Relaxed structures: Mg3N2

Biaxial strain was applied to Mg3N2 in the (0001) plane. Positive strain is tensile. The atoms and the rest of the lattice relaxed, so that the only stress is the imposed one.

Mg3N2 (P63/mmc), relaxed in SG4 (VASP):
{"group": "P6_3/mmc", "cell": {"a": 3.455, "c": 12.11}, "sites": [["Mg", "2b", 0, 0, 0.25], ["Mg", "4f", "1/3", "2/3", 0.0796], ["N", "2a", 0, 0, 0], ["N", "2c", "1/3", "2/3", 0.25]]}

Mg3N2 (P63/mmc), relaxed in HSE12 (our DFT code):
{"group": "P6_3/mmc", "cell": {"a": 3.447, "c": 12.035}, "sites": [["Mg", "2b", 0, 0, 0.25], ["Mg", "4f", "1/3", "2/3", 0.0793], ["N", "2a", 0, 0, 0], ["N", "2c", "1/3", "2/3", 0.25]]}

Mg3N2 (P63/mmc), -0.75% biaxial strain in the (0001) plane, relaxed in HSE06 (our DFT code):
{"group": "P6_3/mmc", "cell": {"a": 3.428, "c": 12.107}, "sites": [["Mg", "2b", 0, 0, 0.25], ["Mg", "4f", "1/3", "2/3", 0.0795], ["N", "2a", 0, 0, 0], ["N", "2c", "1/3", "2/3", 0.25]]}

Mg3N2 (P63/mmc), -0.75% biaxial strain in the (0001) plane, relaxed in PBEsol (our DFT code):
{"group": "P6_3/mmc", "cell": {"a": 3.435, "c": 12.163}, "sites": [["Mg", "2b", 0, 0, 0.25], ["Mg", "4f", "1/3", "2/3", 0.0796], ["N", "2a", 0, 0, 0], ["N", "2c", "1/3", "2/3", 0.25]]}

Mg3N2 (P63/mmc), -0.75% biaxial strain in the (0001) plane, relaxed in r2SCAN (our DFT code):
{"group": "P6_3/mmc", "cell": {"a": 3.432, "c": 12.122}, "sites": [["Mg", "2b", 0, 0, 0.25], ["Mg", "4f", "1/3", "2/3", 0.0795], ["N", "2a", 0, 0, 0], ["N", "2c", "1/3", "2/3", 0.25]]}

Mg3N2 (P63/mmc), -0.75% biaxial strain in the (0001) plane, relaxed in LDA (VASP):
{"group": "P6_3/mmc", "cell": {"a": 3.401, "c": 12.015}, "sites": [["Mg", "2b", 0, 0, 0.25], ["Mg", "4f", "1/3", "2/3", 0.0794], ["N", "2a", 0, 0, 0], ["N", "2c", "1/3", "2/3", 0.25]]}

Mg3N2 (P63/mmc), -0.75% biaxial strain in the (0001) plane, relaxed in SG4 (VASP):
{"group": "P6_3/mmc", "cell": {"a": 3.429, "c": 12.152}, "sites": [["Mg", "2b", 0, 0, 0.25], ["Mg", "4f", "1/3", "2/3", 0.0797], ["N", "2a", 0, 0, 0], ["N", "2c", "1/3", "2/3", 0.25]]}

Mg3N2 (P63/mmc), -0.75% biaxial strain in the (0001) plane, relaxed in HSE12 (our DFT code):
{"group": "P6_3/mmc", "cell": {"a": 3.421, "c": 12.076}, "sites": [["Mg", "2b", 0, 0, 0.25], ["Mg", "4f", "1/3", "2/3", 0.0794], ["N", "2a", 0, 0, 0], ["N", "2c", "1/3", "2/3", 0.25]]}

Mg3N2 (P63/mmc), -1.5% biaxial strain in the (0001) plane, relaxed in HSE06 (our DFT code):
{"group": "P6_3/mmc", "cell": {"a": 3.402, "c": 12.148}, "sites": [["Mg", "2b", 0, 0, 0.25], ["Mg", "4f", "1/3", "2/3", 0.0796], ["N", "2a", 0, 0, 0], ["N", "2c", "1/3", "2/3", 0.25]]}

Mg3N2 (P63/mmc), -1.5% biaxial strain in the (0001) plane, relaxed in PBEsol (our DFT code):
{"group": "P6_3/mmc", "cell": {"a": 3.409, "c": 12.205}, "sites": [["Mg", "2b", 0, 0, 0.25], ["Mg", "4f", "1/3", "2/3", 0.0797], ["N", "2a", 0, 0, 0], ["N", "2c", "1/3", "2/3", 0.25]]}

Mg3N2 (P63/mmc), -1.5% biaxial strain in the (0001) plane, relaxed in r2SCAN (our DFT code):
{"group": "P6_3/mmc", "cell": {"a": 3.406, "c": 12.163}, "sites": [["Mg", "2b", 0, 0, 0.25], ["Mg", "4f", "1/3", "2/3", 0.0796], ["N", "2a", 0, 0, 0], ["N", "2c", "1/3", "2/3", 0.25]]}

Mg3N2 (P63/mmc), -1.5% biaxial strain in the (0001) plane, relaxed in LDA (VASP):
{"group": "P6_3/mmc", "cell": {"a": 3.376, "c": 12.056}, "sites": [["Mg", "2b", 0, 0, 0.25], ["Mg", "4f", "1/3", "2/3", 0.0796], ["N", "2a", 0, 0, 0], ["N", "2c", "1/3", "2/3", 0.25]]}

Mg3N2 (P63/mmc), -1.5% biaxial strain in the (0001) plane, relaxed in SG4 (VASP):
{"group": "P6_3/mmc", "cell": {"a": 3.403, "c": 12.194}, "sites": [["Mg", "2b", 0, 0, 0.25], ["Mg", "4f", "1/3", "2/3", 0.0798], ["N", "2a", 0, 0, 0], ["N", "2c", "1/3", "2/3", 0.25]]}

Mg3N2 (P63/mmc), -1.5% biaxial strain in the (0001) plane, relaxed in HSE12 (our DFT code):
{"group": "P6_3/mmc", "cell": {"a": 3.396, "c": 12.117}, "sites": [["Mg", "2b", 0, 0, 0.25], ["Mg", "4f", "1/3", "2/3", 0.0796], ["N", "2a", 0, 0, 0], ["N", "2c", "1/3", "2/3", 0.25]]}

Mg3N2 (P63/mmc), -2.25% biaxial strain in the (0001) plane, relaxed in HSE06 (our DFT code):
{"group": "P6_3/mmc", "cell": {"a": 3.376, "c": 12.19}, "sites": [["Mg", "2b", 0, 0, 0.25], ["Mg", "4f", "1/3", "2/3", 0.0797], ["N", "2a", 0, 0, 0], ["N", "2c", "1/3", "2/3", 0.25]]}

Mg3N2 (P63/mmc), -2.25% biaxial strain in the (0001) plane, relaxed in PBEsol (our DFT code):
{"group": "P6_3/mmc", "cell": {"a": 3.383, "c": 12.247}, "sites": [["Mg", "2b", 0, 0, 0.25], ["Mg", "4f", "1/3", "2/3", 0.0798], ["N", "2a", 0, 0, 0], ["N", "2c", "1/3", "2/3", 0.25]]}

Mg3N2 (P63/mmc), -2.25% biaxial strain in the (0001) plane, relaxed in r2SCAN (our DFT code):
{"group": "P6_3/mmc", "cell": {"a": 3.38, "c": 12.204}, "sites": [["Mg", "2b", 0, 0, 0.25], ["Mg", "4f", "1/3", "2/3", 0.0797], ["N", "2a", 0, 0, 0], ["N", "2c", "1/3", "2/3", 0.25]]}

Mg3N2 (P63/mmc), -2.25% biaxial strain in the (0001) plane, relaxed in LDA (VASP):
{"group": "P6_3/mmc", "cell": {"a": 3.35, "c": 12.098}, "sites": [["Mg", "2b", 0, 0, 0.25], ["Mg", "4f", "1/3", "2/3", 0.0797], ["N", "2a", 0, 0, 0], ["N", "2c", "1/3", "2/3", 0.25]]}

Mg3N2 (P63/mmc), -2.25% biaxial strain in the (0001) plane, relaxed in SG4 (VASP):
{"group": "P6_3/mmc", "cell": {"a": 3.377, "c": 12.236}, "sites": [["Mg", "2b", 0, 0, 0.25], ["Mg", "4f", "1/3", "2/3", 0.0799], ["N", "2a", 0, 0, 0], ["N", "2c", "1/3", "2/3", 0.25]]}

Mg3N2 (P63/mmc), -2.25% biaxial strain in the (0001) plane, relaxed in HSE12 (our DFT code):
{"group": "P6_3/mmc", "cell": {"a": 3.37, "c": 12.159}, "sites": [["Mg", "2b", 0, 0, 0.25], ["Mg", "4f", "1/3", "2/3", 0.0797], ["N", "2a", 0, 0, 0], ["N", "2c", "1/3", "2/3", 0.25]]}

Mg3N2 (P63/mmc), -2.25% biaxial strain in the (0001) plane, other dimensions held, relaxed in HSE06 (our DFT code):
{"group": "P6_3/mmc", "cell": {"a": 3.376, "c": 12.065}, "sites": [["Mg", "2b", 0, 0, 0.25], ["Mg", "4f", "1/3", "2/3", 0.0796], ["N", "2a", 0, 0, 0], ["N", "2c", "1/3", "2/3", 0.25]]}

Mg3N2 (P63/mmc), -2.25% biaxial strain in the (0001) plane, other dimensions held, relaxed in PBEsol (our DFT code):
{"group": "P6_3/mmc", "cell": {"a": 3.383, "c": 12.121}, "sites": [["Mg", "2b", 0, 0, 0.25], ["Mg", "4f", "1/3", "2/3", 0.0797], ["N", "2a", 0, 0, 0], ["N", "2c", "1/3", "2/3", 0.25]]}

Mg3N2 (P63/mmc), -2.25% biaxial strain in the (0001) plane, other dimensions held, relaxed in r2SCAN (our DFT code):
{"group": "P6_3/mmc", "cell": {"a": 3.38, "c": 12.081}, "sites": [["Mg", "2b", 0, 0, 0.25], ["Mg", "4f", "1/3", "2/3", 0.0796], ["N", "2a", 0, 0, 0], ["N", "2c", "1/3", "2/3", 0.25]]}

Mg3N2 (P63/mmc), -2.25% biaxial strain in the (0001) plane, other dimensions held, relaxed in LDA (VASP):
{"group": "P6_3/mmc", "cell": {"a": 3.35, "c": 11.974}, "sites": [["Mg", "2b", 0, 0, 0.25], ["Mg", "4f", "1/3", "2/3", 0.0796], ["N", "2a", 0, 0, 0], ["N", "2c", "1/3", "2/3", 0.25]]}

Mg3N2 (P63/mmc), -2.25% biaxial strain in the (0001) plane, other dimensions held, relaxed in SG4 (VASP):
{"group": "P6_3/mmc", "cell": {"a": 3.377, "c": 12.11}, "sites": [["Mg", "2b", 0, 0, 0.25], ["Mg", "4f", "1/3", "2/3", 0.0798], ["N", "2a", 0, 0, 0], ["N", "2c", "1/3", "2/3", 0.25]]}

Mg3N2 (P63/mmc), -2.25% biaxial strain in the (0001) plane, other dimensions held, relaxed in HSE12 (our DFT code):
{"group": "P6_3/mmc", "cell": {"a": 3.37, "c": 12.035}, "sites": [["Mg", "2b", 0, 0, 0.25], ["Mg", "4f", "1/3", "2/3", 0.0796], ["N", "2a", 0, 0, 0], ["N", "2c", "1/3", "2/3", 0.25]]}
